Relaxed structures from a DFT study of Cr on In's site in InAl7N8 (Cm)

They can include metastable forms and reference structures, such as a clean host or a free molecule. Learned potentials proposed many of the starting structures, and made any amorphous part.

A periodic cell (Al28CrIn3N32, charge +3), relaxed in r2SCAN:
64
Lattice="-5.0701 6.3149 5.4776 5.0701 6.3149 -5.4776 -5.1002 6.3149 -5.4806" pbc="T T T"
Al 0 11.078 -8.161
N -0.717 9.511 -7.473
Al -2.603 9.492 -7.323
Al -2.529 12.63 -7.299
N -0.602 12.63 -7.281
Al -2.604 15.767 -7.323
Cr -5.089 6.324 -5.464
N -3.32 6.311 -5.473
Al -0.069 6.315 -5.461
N 1.869 6.315 -5.452
N 2.125 9.447 -5.462
N -3.16 9.486 -5.464
In -0.014 9.484 -5.484
In -5.096 12.629 -5.476
N -2.982 12.63 -5.473
N -3.161 15.773 -5.463
N -5.651 7.765 -4.618
N -5.646 17.504 -4.625
N -0.731 7.774 -4.498
Al 2.474 7.861 -4.547
Al -2.589 7.956 -4.497
N -5.738 10.895 -4.466
Al -2.543 11.074 -4.513
Al -2.541 14.185 -4.512
N -5.738 14.365 -4.466
N -0.658 11.179 -4.411
N -3.189 4.718 -2.712
Al -0.027 4.771 -2.745
N 1.915 4.761 -2.748
Al -5.071 7.868 -2.682
N -3.19 7.911 -2.711
Al -0.028 7.858 -2.746
N 1.913 7.869 -2.747
Al -5.1 11.024 -2.72
Al 0.028 11.006 -2.702
N -3.163 11.052 -2.694
Al -5.099 14.235 -2.72
N -3.162 14.206 -2.694
N -0.707 6.314 -1.959
N -5.787 9.434 -1.993
Al -7.618 12.629 -1.9
Al -2.499 3.152 -1.821
N -0.579 3.171 -1.823
Al -2.586 6.314 -1.817
Al -2.5 9.477 -1.821
N -0.581 9.458 -1.824
N -5.717 12.63 -1.815
Al -2.667 12.629 -1.786
N -0.595 12.627 -1.644
Al 0.025 3.188 -0.026
N -3.133 6.315 0.033
Al 0.024 9.44 -0.027
In -5.085 9.46 -0.004
N -2.944 9.498 0.017
Al -5.082 6.313 0.065
Al -2.519 4.725 0.948
Al -2.519 7.904 0.949
Al -2.595 11.085 0.93
Al -7.655 10.985 0.981
N -5.798 11.17 0.981
N -5.726 7.764 1.068
N -3.161 4.741 2.768
Al -5.042 7.937 2.777
N -3.161 7.888 2.768

A periodic cell (Al28CrIn3N32, charge +1, atomic moments summing to 1.8 μB), relaxed in r2SCAN:
64
Lattice="-5.0701 6.3149 5.4776 5.0701 6.3149 -5.4776 -5.1002 6.3149 -5.4806" pbc="T T T"
Al -0.014 11.066 -8.199
N -0.722 9.498 -7.462
Al -2.613 9.485 -7.318
Al -2.522 12.63 -7.306
N -0.597 12.63 -7.284
Al -2.612 15.774 -7.318
N -3.205 6.315 -5.468
Al -0.044 6.314 -5.452
N 1.895 6.315 -5.452
Cr 5.062 6.315 -5.468
Al -5.094 9.466 -5.477
N -3.159 9.484 -5.461
In -0.012 9.482 -5.48
N 2.118 9.457 -5.463
In -5.096 12.629 -5.481
N -2.982 12.629 -5.476
Al -5.094 15.793 -5.477
N -3.159 15.775 -5.46
Al -0.022 12.63 -5.425
N -5.68 7.849 -4.563
N -5.681 17.411 -4.563
N -0.715 7.774 -4.492
Al -2.596 7.905 -4.524
Al 2.533 7.869 -4.543
N -5.743 10.908 -4.468
Al -2.546 11.062 -4.518
Al -2.546 14.196 -4.518
N -5.743 14.351 -4.468
N -0.662 11.176 -4.427
N -3.185 4.717 -2.709
Al -0.025 4.761 -2.746
N 1.909 4.758 -2.74
Al -5.084 7.879 -2.722
N -3.185 7.913 -2.709
Al -0.025 7.869 -2.746
N 1.909 7.872 -2.74
Al -5.102 11.032 -2.719
N -3.171 11.049 -2.701
Al 0.006 11.049 -2.692
Al -5.102 14.227 -2.719
N -3.171 14.211 -2.701
N -0.71 6.315 -1.964
N -5.792 9.446 -1.984
Al -2.499 3.157 -1.824
N -0.578 3.168 -1.823
Al -2.596 6.315 -1.823
Al -2.499 9.473 -1.824
N -0.577 9.461 -1.822
Al -7.635 12.629 -1.836
N -5.709 12.63 -1.809
Al -2.605 12.63 -1.795
N -0.636 12.63 -1.762
N -3.137 6.315 0.032
In -5.082 9.462 -0.002
N -2.952 9.488 0.015
Al -2.537 11.076 0.935
Al -2.526 4.727 0.957
Al -2.526 7.903 0.957
Al -7.667 11.04 0.953
N -5.786 11.17 0.986
N -5.732 7.769 1.051
N -3.165 4.745 2.766
Al -5.064 7.896 2.785
N -3.164 7.885 2.766

A periodic cell (Al28CrIn3N32, charge -1, atomic moments summing to 3.2 μB), relaxed in r2SCAN:
64
Lattice="-5.0701 6.3149 5.4776 5.0701 6.3149 -5.4776 -5.1002 6.3149 -5.4806" pbc="T T T"
Al -0.038 11.057 -8.237
N -0.728 9.482 -7.447
Al -2.618 9.474 -7.312
Al -2.516 12.628 -7.305
N -0.599 12.628 -7.275
Al -2.619 15.784 -7.305
N -3.045 6.324 -5.476
N 1.91 6.317 -5.455
Al -5.112 9.421 -5.45
N -3.157 9.481 -5.457
In -0.004 9.464 -5.488
N 2.113 9.461 -5.468
In -5.089 12.627 -5.485
N -2.976 12.63 -5.471
N -3.164 15.782 -5.453
Al -0.037 6.316 -5.446
Al -0.032 12.628 -5.427
Al -5.123 15.834 -5.447
N -0.688 7.779 -4.472
Al -2.584 7.88 -4.537
Al 2.569 7.878 -4.523
N -5.729 7.969 -4.451
N -5.744 10.927 -4.474
Al -2.543 11.05 -4.523
N -0.661 11.152 -4.462
Al -2.543 14.208 -4.52
N -5.745 14.327 -4.475
N -5.729 17.314 -4.498
N -3.189 4.718 -2.708
Al -0.025 4.753 -2.731
N 1.899 4.756 -2.723
Al -5.102 7.895 -2.725
N -3.185 7.914 -2.705
Al -0.025 7.873 -2.729
N 1.897 7.873 -2.716
Al -5.109 11.028 -2.723
N -3.19 11.032 -2.715
Al -0.016 11.064 -2.7
Al -5.107 14.227 -2.726
N -3.186 14.218 -2.712
N -0.718 6.312 -1.959
N -5.8 9.467 -1.948
N -0.707 12.599 -1.945
Al -2.502 3.156 -1.828
N -0.588 3.167 -1.823
Al -2.608 6.314 -1.829
Al -2.501 9.472 -1.824
N -0.584 9.458 -1.821
Al -7.624 12.632 -1.811
N -5.684 12.629 -1.82
Al -2.582 12.62 -1.82
Cr 0.037 0.08 -0.065
N -3.144 6.312 0.03
In -5.076 9.474 0.012
N -2.961 9.481 0.01
Al -7.663 11.072 0.941
Al -2.489 11.069 0.943
Al -2.523 4.725 0.957
N -5.732 7.781 1.032
Al -2.525 7.902 0.955
N -5.765 11.17 1.006
N -3.166 4.746 2.759
Al -5.084 7.853 2.806
N -3.163 7.881 2.754

A periodic cell (Al28CrIn3N32, charge -3, atomic moments summing to 2 μB), relaxed in r2SCAN:
64
Lattice="-5.0701 6.3149 5.4776 5.0701 6.3149 -5.4776 -5.1002 6.3149 -5.4806" pbc="T T T"
Al -0.037 11.069 -8.25
N -0.732 9.507 -7.434
Al -2.612 9.473 -7.312
Al -2.498 12.624 -7.294
N -0.58 12.626 -7.253
Al -2.592 15.759 -7.33
Al -5.086 9.336 -5.48
N 2.113 9.433 -5.503
In 0 9.516 -5.456
In -5.068 12.635 -5.48
N -2.951 12.631 -5.458
N -3.126 15.771 -5.458
Al -5.087 15.91 -5.48
N -2.898 6.322 -5.351
Al -0.146 6.32 -5.446
N 1.802 6.31 -5.432
N -3.12 9.492 -5.443
Al 2.583 7.845 -4.556
N -0.67 7.821 -4.453
N -5.741 7.911 -4.489
Al -2.561 7.891 -4.508
N -5.709 10.893 -4.531
Al -2.514 11.064 -4.476
Al -2.524 14.206 -4.494
N -5.732 14.367 -4.514
N -5.72 17.365 -4.508
N -0.627 11.184 -4.372
Al -5.104 7.873 -2.774
N -3.193 4.715 -2.697
Al -0.008 4.753 -2.727
N 1.913 4.766 -2.715
N 1.91 7.846 -2.716
N -3.187 7.919 -2.69
Al -0.006 7.892 -2.726
Al -5.169 11.014 -2.746
N -3.261 11.016 -2.717
Al -5.175 14.237 -2.736
N -3.273 14.251 -2.736
Al 0.058 11.185 -2.508
N -0.705 6.321 -1.963
N -5.782 9.431 -1.953
N -0.98 12.671 -1.953
Al -2.515 3.141 -1.844
N -0.604 3.195 -1.835
Al -2.598 6.316 -1.838
Al -2.5 9.492 -1.833
N -0.592 9.452 -1.823
Al -7.82 12.575 -1.759
N -5.721 12.622 -1.841
Al -2.757 12.641 -1.806
N -3.122 6.31 0.019
In -5.061 9.457 0.012
N -2.949 9.499 -0.003
Al -5.085 6.315 0.092
Al -2.479 4.685 0.909
Al -2.504 7.918 0.935
Al -2.484 11.098 0.924
Al -7.636 11.06 0.964
N -5.745 11.137 1.026
N -5.708 7.782 1.073
N -3.066 4.651 2.663
N -3.131 7.916 2.711
Al -5.076 7.82 2.907
Cr -4.916 6.284 5.183

A periodic cell (Al28CrIn3N32, charge -3, atomic moments summing to 3.1 μB), relaxed in r2SCAN:
64
Lattice="-5.0701 6.3149 5.4776 5.0701 6.3149 -5.4776 -5.1002 6.3149 -5.4806" pbc="T T T"
Al -0.042 11.061 -8.239
N -0.746 9.485 -7.449
Al -2.625 9.475 -7.311
Al -2.513 12.631 -7.302
N -0.597 12.63 -7.267
Al -2.625 15.785 -7.311
N -2.865 6.314 -5.463
N 1.855 6.314 -5.453
Al -5.121 9.385 -5.452
N -3.154 9.483 -5.451
In 0.005 9.487 -5.48
N 2.131 9.46 -5.476
In -5.083 12.629 -5.488
N -2.956 12.63 -5.468
N -3.157 15.776 -5.453
Al -5.122 15.874 -5.452
Al -0.093 6.315 -5.444
Al -0.037 12.63 -5.416
N -0.677 7.798 -4.457
Al -2.57 7.876 -4.535
Al 2.572 7.86 -4.544
N -5.758 7.955 -4.471
N -5.742 10.913 -4.486
Al -2.539 11.054 -4.513
Al -2.539 14.206 -4.513
N -5.743 14.346 -4.486
N -5.757 17.306 -4.471
N -0.663 11.168 -4.426
Al -5.113 7.884 -2.761
N -3.189 4.714 -2.709
Al -0.022 4.749 -2.725
N 1.895 4.762 -2.714
N -3.189 7.916 -2.708
Al -0.021 7.881 -2.726
N 1.895 7.869 -2.715
Al -5.121 11.025 -2.734
N -3.209 11.022 -2.717
Al -5.121 14.235 -2.733
N -3.209 14.236 -2.717
Al -0.023 11.105 -2.642
N -0.728 6.315 -1.97
N -5.816 9.461 -1.972
N -0.798 12.628 -1.95
Al -2.505 3.156 -1.827
N -0.591 3.17 -1.822
Al -2.614 6.315 -1.837
Al -2.504 9.473 -1.825
N -0.59 9.459 -1.823
Al -7.629 12.63 -1.806
N -5.683 12.63 -1.843
Al -2.624 12.63 -1.808
Cr -10.002 12.632 -0.092
N -3.142 6.315 0.026
In -5.068 9.456 -0.002
N -2.939 9.485 0.003
Al -2.519 4.719 0.949
Al -7.639 11.066 0.942
Al -2.497 11.084 0.936
Al -2.52 7.911 0.951
N -5.746 11.147 1.021
N -5.733 7.776 1.052
N -3.162 4.748 2.747
N -3.163 7.883 2.748
Al -5.093 7.838 2.837

A periodic cell (Al28CrIn3N32, charge -2, atomic moments summing to 3.7 μB), relaxed in r2SCAN:
64
Lattice="-5.0701 6.3149 5.4776 5.0701 6.3149 -5.4776 -5.1002 6.3149 -5.4806" pbc="T T T"
Al -0.04 11.065 -8.246
N -0.731 9.486 -7.44
Al -2.618 9.473 -7.309
Al -2.513 12.63 -7.3
N -0.598 12.63 -7.265
Al -2.619 15.786 -7.309
N -2.866 6.315 -5.463
N 1.857 6.315 -5.454
Al -5.116 9.384 -5.453
N -3.152 9.483 -5.452
In -0.007 9.483 -5.477
N 2.102 9.462 -5.476
In -5.089 12.629 -5.481
N -2.976 12.63 -5.464
N -3.153 15.776 -5.452
Al -5.116 15.876 -5.453
Al -0.087 6.315 -5.446
Al -0.032 12.629 -5.416
N -0.672 7.798 -4.458
Al -2.57 7.877 -4.536
Al 2.566 7.862 -4.541
N -5.768 7.964 -4.471
N -5.745 10.917 -4.491
Al -2.539 11.051 -4.512
Al -2.539 14.208 -4.512
N -5.745 14.342 -4.492
N -5.768 17.295 -4.471
N -0.658 11.162 -4.437
Al -5.11 7.88 -2.768
N -3.187 4.718 -2.708
Al -0.019 4.749 -2.724
N 1.897 4.76 -2.709
N -3.188 7.912 -2.708
Al -0.019 7.882 -2.724
N 1.897 7.87 -2.709
Al -5.117 11.022 -2.737
N -3.207 11.024 -2.717
Al -5.117 14.237 -2.738
N -3.206 14.236 -2.717
Al -0.021 11.101 -2.644
N -0.717 6.315 -1.961
N -5.801 9.458 -1.962
N -0.789 12.63 -1.963
Al -2.506 3.158 -1.828
N -0.593 3.173 -1.822
Al -2.609 6.315 -1.834
Al -2.507 9.472 -1.828
N -0.594 9.457 -1.822
Al -7.622 12.63 -1.805
N -5.676 12.63 -1.848
Al -2.615 12.63 -1.809
Cr -10.01 12.629 -0.085
N -3.142 6.315 0.028
In -5.079 9.462 0
N -2.969 9.483 0.002
Al -7.64 11.067 0.941
Al -2.504 11.083 0.937
Al -2.524 4.718 0.95
N -5.728 7.782 1.041
Al -2.524 7.912 0.95
N -5.742 11.147 1.02
N -3.16 4.746 2.748
N -3.16 7.884 2.748
Al -5.091 7.843 2.834

A periodic cell (Al28CrIn3N32, atomic moments summing to 2.6 μB), relaxed in r2SCAN:
64
Lattice="-5.0701 6.3149 5.4776 5.0701 6.3149 -5.4776 -5.1002 6.3149 -5.4806" pbc="T T T"
Al -0.02 11.059 -8.207
N -0.725 9.488 -7.448
Al -2.616 9.478 -7.312
Al -2.516 12.63 -7.304
N -0.595 12.63 -7.28
Al -2.617 15.781 -7.312
N -3.15 6.315 -5.469
N 1.915 6.315 -5.457
Al -5.108 9.451 -5.456
N -3.164 9.476 -5.457
In -0.004 9.466 -5.482
N 2.121 9.457 -5.462
In -5.092 12.629 -5.479
N -2.98 12.63 -5.474
Al -5.108 15.809 -5.456
N -3.164 15.783 -5.457
Al -0.034 6.315 -5.448
Al -0.029 12.629 -5.433
N -0.703 7.773 -4.479
N -5.695 7.898 -4.503
Al -2.596 7.883 -4.528
Al 2.564 7.872 -4.531
N -5.746 10.92 -4.466
Al -2.547 11.054 -4.523
N -0.665 11.16 -4.458
Al -2.547 14.205 -4.523
N -5.746 14.339 -4.467
N -5.695 17.363 -4.504
N -3.181 4.718 -2.702
Al -0.023 4.756 -2.734
N 1.905 4.757 -2.73
Al -5.09 7.885 -2.728
N -3.181 7.912 -2.702
Al -0.023 7.873 -2.735
N 1.905 7.872 -2.729
Al -5.107 11.034 -2.717
N -3.18 11.041 -2.709
Al -0.007 11.066 -2.713
Al -5.107 14.226 -2.717
N -3.18 14.219 -2.709
N -0.71 6.315 -1.958
N -5.796 9.457 -1.97
N -0.665 12.63 -1.897
Al -2.497 3.155 -1.824
N -0.577 3.16 -1.821
Al -2.598 6.315 -1.822
Al -2.497 9.475 -1.824
N -0.578 9.469 -1.821
Al -7.64 12.63 -1.815
N -5.704 12.63 -1.808
Al -2.584 12.63 -1.819
N -3.142 6.315 0.034
In -5.075 9.479 -0.004
N -2.949 9.487 0.015
Cr -0.033 12.63 -0.024
Al -7.666 11.062 0.949
Al -2.507 11.073 0.946
Al -2.526 4.727 0.959
N -5.735 7.784 1.019
Al -2.526 7.903 0.959
N -5.773 11.172 0.999
N -3.167 4.746 2.76
Al -5.077 7.879 2.765
N -3.167 7.884 2.761

A periodic cell (Al28CrIn3N32, charge +2, atomic moments summing to 0.9 μB), relaxed in r2SCAN:
64
Lattice="-5.0701 6.3149 5.4776 5.0701 6.3149 -5.4776 -5.1002 6.3149 -5.4806" pbc="T T T"
Al -0.01 11.073 -8.184
N -0.719 9.505 -7.473
Al -2.608 9.489 -7.327
Al -2.526 12.631 -7.308
N -0.6 12.631 -7.29
Al -2.61 15.773 -7.327
Cr -5.101 6.315 -5.472
N -3.269 6.315 -5.472
Al -0.058 6.315 -5.463
N 1.88 6.315 -5.456
N 2.123 9.45 -5.466
N -3.157 9.486 -5.468
In -0.015 9.483 -5.485
N -2.984 12.631 -5.482
N -3.159 15.775 -5.468
Al -0.019 12.631 -5.424
N -5.655 7.812 -4.617
N -5.649 17.449 -4.613
N -0.727 7.774 -4.502
Al -2.596 7.929 -4.512
Al 2.502 7.862 -4.55
N -5.741 10.902 -4.475
Al -2.546 11.071 -4.52
Al -2.546 14.191 -4.52
N -5.74 14.359 -4.474
N -0.661 11.18 -4.423
Al -0.026 4.767 -2.753
N 1.913 4.76 -2.75
Al -0.028 7.865 -2.754
N -3.191 4.719 -2.715
Al -5.082 7.873 -2.711
N -3.193 7.913 -2.714
N 1.911 7.871 -2.75
Al -5.104 11.03 -2.726
Al 0.014 11.035 -2.699
N -3.172 11.051 -2.703
Al -5.103 14.23 -2.725
N -3.17 14.21 -2.703
N -0.711 6.316 -1.969
N -5.791 9.44 -1.997
Al -7.634 12.629 -1.869
Al -2.501 3.154 -1.829
N -0.579 3.171 -1.832
Al -2.593 6.316 -1.823
Al -2.502 9.478 -1.829
N -0.581 9.461 -1.833
N -5.718 12.63 -1.815
Al -2.636 12.63 -1.795
N -0.636 12.634 -1.704
Al 0.018 3.173 -0.021
N -3.137 6.316 0.029
In 0.001 6.315 -0.005
In -5.085 9.463 -0.01
N -2.947 9.497 0.012
Al 0.016 9.459 -0.022
Al -2.523 4.727 0.948
Al -2.522 7.905 0.949
Al -2.564 11.084 0.927
Al -7.665 11.016 0.965
N -5.796 11.172 0.976
N -5.731 7.768 1.054
N -3.166 4.744 2.761
Al -5.053 7.914 2.776
N -3.164 7.887 2.762

A periodic cell (Al56CrIn7N64, charge +3), relaxed in r2SCAN:
128
Lattice="-10.1702 -6.3149 -0.003 10.1702 -6.3149 0.003 0.0301 -6.3149 10.9582" pbc="T T T"
In -5.077 -9.457 0
N -2.937 -9.494 0.015
N 1.918 -9.473 0.017
N -8.416 -6.313 0.004
Al -5.101 -6.314 0.027
N -3.157 -6.313 0.026
N 2.12 -6.314 0.003
Al 5.008 -6.314 0.03
N 6.972 -6.314 0.026
Cr 10.157 -6.314 0.016
In -5.077 -3.17 0
N 1.918 -3.155 0.017
N -2.936 -3.133 0.015
N -0.564 -11.19 0.864
Al -2.615 -11.084 0.939
Al 7.555 -7.858 0.942
N -0.564 -1.437 0.864
Al 2.505 -10.993 0.985
N -0.65 -8.045 1.004
Al -7.666 -7.949 0.982
Al -2.532 -7.897 0.957
Al 2.55 -7.881 0.963
N -5.809 -7.756 0.989
N 4.427 -7.792 1.012
N -5.809 -4.871 0.988
N 4.427 -4.835 1.012
Al -2.531 -4.729 0.957
Al 2.549 -4.746 0.963
N -0.649 -4.582 1.003
N -3.159 -11.074 2.743
Al 5.059 -11.073 2.748
Al -5.111 -7.869 2.745
N -3.192 -7.876 2.745
N 7.012 -7.868 2.746
N -3.192 -4.751 2.744
Al 0.012 -14.191 2.8
Al 0.011 -11.066 2.8
N 1.893 -11.034 2.763
N -8.277 -7.908 2.759
Al 0 -7.91 2.751
N 1.907 -7.91 2.76
Al 5.071 -7.874 2.757
Al 5.071 -4.752 2.757
Al 0.001 -4.716 2.751
N 1.908 -4.717 2.761
N -0.715 -9.494 3.475
N -5.801 -6.313 3.515
N 4.383 -6.314 3.52
N -0.714 -3.132 3.474
Al -2.612 -9.467 3.641
Al 7.559 -9.475 3.644
Al -2.506 -6.314 3.644
Al -2.506 -12.628 3.664
N -0.583 -12.628 3.659
Al 2.498 -12.629 3.667
Al -7.575 -9.486 3.66
N -5.656 -9.469 3.654
Al 2.595 -9.456 3.662
N 4.514 -9.473 3.656
N -0.578 -6.313 3.66
Al 2.492 -6.314 3.652
N -2.958 -12.628 5.483
Al -0.009 -12.629 5.529
N 1.937 -12.629 5.501
N -8.057 -9.47 5.479
Al -5.089 -9.468 5.511
N -3.131 -9.466 5.499
In 0 -9.46 5.468
N 2.113 -9.473 5.481
Al 5.081 -9.474 5.513
N 7.039 -9.476 5.501
In -5.064 -6.314 5.469
N -2.95 -6.314 5.477
Al -0.002 -6.313 5.519
N 1.942 -6.314 5.505
In 5.1 -6.314 5.481
In 0 -3.167 5.468
Al -2.53 -14.205 6.432
Al 2.564 -14.208 6.43
Al -2.531 -11.051 6.432
Al 7.644 -11.058 6.432
Al -7.604 -11.045 6.411
Al 2.565 -11.049 6.429
Al -2.526 -7.883 6.43
Al 2.567 -7.898 6.414
N -0.649 -14.102 6.487
N -0.649 -11.155 6.486
N -5.732 -10.934 6.492
N 4.446 -10.936 6.492
N -5.725 -8.006 6.489
N 4.438 -8.008 6.495
N -0.641 -7.757 6.54
N -0.642 -4.87 6.541
Al 0.044 -17.322 8.248
N -3.173 -14.222 8.247
Al 0.013 -14.176 8.221
N 1.924 -14.191 8.241
Al 5.094 -14.221 8.23
N -8.245 -11.06 8.243
Al 0.013 -11.082 8.22
N 1.924 -11.066 8.24
Al -5.088 -11.03 8.232
N -3.173 -11.034 8.247
Al 5.094 -11.035 8.23
Al 0.044 -7.935 8.247
N 1.925 -7.883 8.246
Al 5.082 -7.912 8.235
N 7.037 -11.046 8.256
N -3.133 -7.896 8.254
N -0.691 -12.629 9.005
N -5.763 -9.465 9.006
N 4.407 -9.477 9.009
Al -2.485 -15.777 9.125
N -0.563 -15.78 9.138
Al 2.528 -15.769 9.121
Al -7.593 -12.629 9.061
Al -2.578 -12.629 9.126
Al 2.608 -12.629 9.123
N 4.534 -12.628 9.137
Al -2.484 -9.48 9.125
N -0.562 -9.477 9.138
Al 2.528 -9.489 9.121
N -5.698 -12.628 9.165
Al 7.508 -12.628 9.167
N -0.57 -6.313 9.308
Al 0.036 -15.762 10.931
Al 0.036 -9.495 10.93
In 0.037 -12.629 10.957

A periodic cell (Al56CrIn7N64, charge +1, atomic moments summing to 1.8 μB), relaxed in r2SCAN:
128
Lattice="-10.1702 -6.3149 -0.003 10.1702 -6.3149 0.003 0.0301 -6.3149 10.9582" pbc="T T T"
In -5.081 -9.462 0.006
N -2.951 -9.487 0.014
Al -0.011 -9.488 0.006
N 1.921 -9.471 0.022
N -8.307 -6.315 0.008
Al -5.106 -6.315 0.031
N -3.156 -6.315 0.031
In 0.002 -6.316 0.002
N 2.114 -6.315 0.007
Al 5.039 -6.315 0.034
N 6.993 -6.315 0.027
Cr 10.138 -6.316 0.009
In -5.081 -3.169 0.007
N 1.921 -3.159 0.022
N -2.951 -3.143 0.015
Al -0.012 -3.142 0.006
Al -2.546 -11.078 0.939
N -0.596 -11.104 0.915
Al 7.624 -7.867 0.943
N -0.597 -1.526 0.915
Al 2.491 -11.049 0.955
N -0.653 -8.039 1.007
Al -7.679 -7.896 0.952
Al -2.532 -7.901 0.956
Al 2.546 -7.891 0.958
N -5.797 -7.761 0.997
N 4.425 -7.786 1.013
N -5.797 -4.87 0.996
N 4.424 -4.844 1.014
Al -2.531 -4.73 0.956
Al 2.546 -4.739 0.958
N -0.653 -4.592 1.006
N -3.162 -11.073 2.746
Al 5.056 -11.074 2.747
Al -5.114 -7.871 2.745
Al -0.004 -7.915 2.75
Al -0.004 -4.714 2.75
Al -0.001 -14.195 2.752
Al -0.001 -11.064 2.751
N 1.899 -11.033 2.765
N -8.272 -7.912 2.762
N -3.192 -7.876 2.751
N 1.906 -7.911 2.764
Al 5.079 -7.876 2.753
N 7.008 -7.871 2.75
N -3.193 -4.754 2.751
Al 5.079 -4.754 2.753
N 1.907 -4.719 2.764
N -0.712 -9.492 3.489
N -5.803 -6.315 3.522
N 4.386 -6.315 3.522
N -0.712 -3.138 3.489
Al -2.605 -9.471 3.641
Al 7.565 -9.474 3.644
Al -2.502 -6.315 3.645
Al -2.495 -12.629 3.658
N -0.576 -12.629 3.666
Al 2.485 -12.63 3.659
Al -7.578 -9.476 3.652
N -5.656 -9.472 3.658
Al 2.592 -9.468 3.655
N 4.514 -9.473 3.661
N -0.576 -6.315 3.66
Al 2.494 -6.315 3.651
N -2.956 -12.63 5.484
Al -0.009 -12.629 5.521
N 1.943 -12.63 5.506
N -8.049 -9.473 5.48
Al -5.092 -9.472 5.513
N -3.135 -9.466 5.499
In 0.007 -9.466 5.471
N 2.122 -9.471 5.483
Al 5.078 -9.472 5.516
N 7.035 -9.478 5.502
In -5.065 -6.315 5.473
N -2.952 -6.315 5.478
Al -0.006 -6.315 5.52
N 1.942 -6.315 5.503
In 5.101 -6.315 5.481
In 0.007 -3.164 5.471
Al -2.53 -14.208 6.434
Al 2.563 -14.211 6.434
Al -2.53 -11.051 6.434
Al 7.647 -11.058 6.438
Al -7.609 -11.048 6.427
Al 2.563 -11.048 6.434
Al -2.523 -7.886 6.435
Al 2.561 -7.896 6.43
N -0.65 -14.099 6.492
N -0.65 -11.16 6.492
N -5.732 -10.937 6.494
N 4.445 -10.937 6.497
N -5.725 -8.008 6.494
N 4.438 -8.008 6.497
N -0.641 -7.765 6.528
N -0.642 -4.864 6.528
N -3.173 -14.223 8.248
Al 0.01 -14.185 8.231
N 1.924 -14.192 8.243
Al 5.098 -14.222 8.239
N -8.248 -11.063 8.242
Al 0.01 -11.074 8.231
N 1.923 -11.067 8.242
Al -5.093 -11.035 8.24
N -3.173 -11.037 8.248
Al 5.099 -11.037 8.238
N 1.923 -7.881 8.245
Al 5.077 -7.91 8.242
Al 0.023 -17.367 8.265
N 7.028 -11.046 8.254
N -3.142 -7.899 8.252
Al 0.023 -7.891 8.265
N -0.694 -12.629 9.005
N -5.769 -9.467 9.008
N 4.401 -9.477 9.011
Al -2.481 -15.783 9.132
N -0.561 -15.782 9.14
Al 2.514 -15.779 9.129
Al -7.615 -12.63 9.131
Al -2.58 -12.63 9.133
Al 2.605 -12.63 9.13
N 4.528 -12.629 9.143
Al -2.481 -9.476 9.132
N -0.561 -9.477 9.14
Al 2.514 -9.48 9.129
N -5.69 -12.63 9.163
Al 7.587 -12.63 9.163
N -0.616 -6.314 9.201
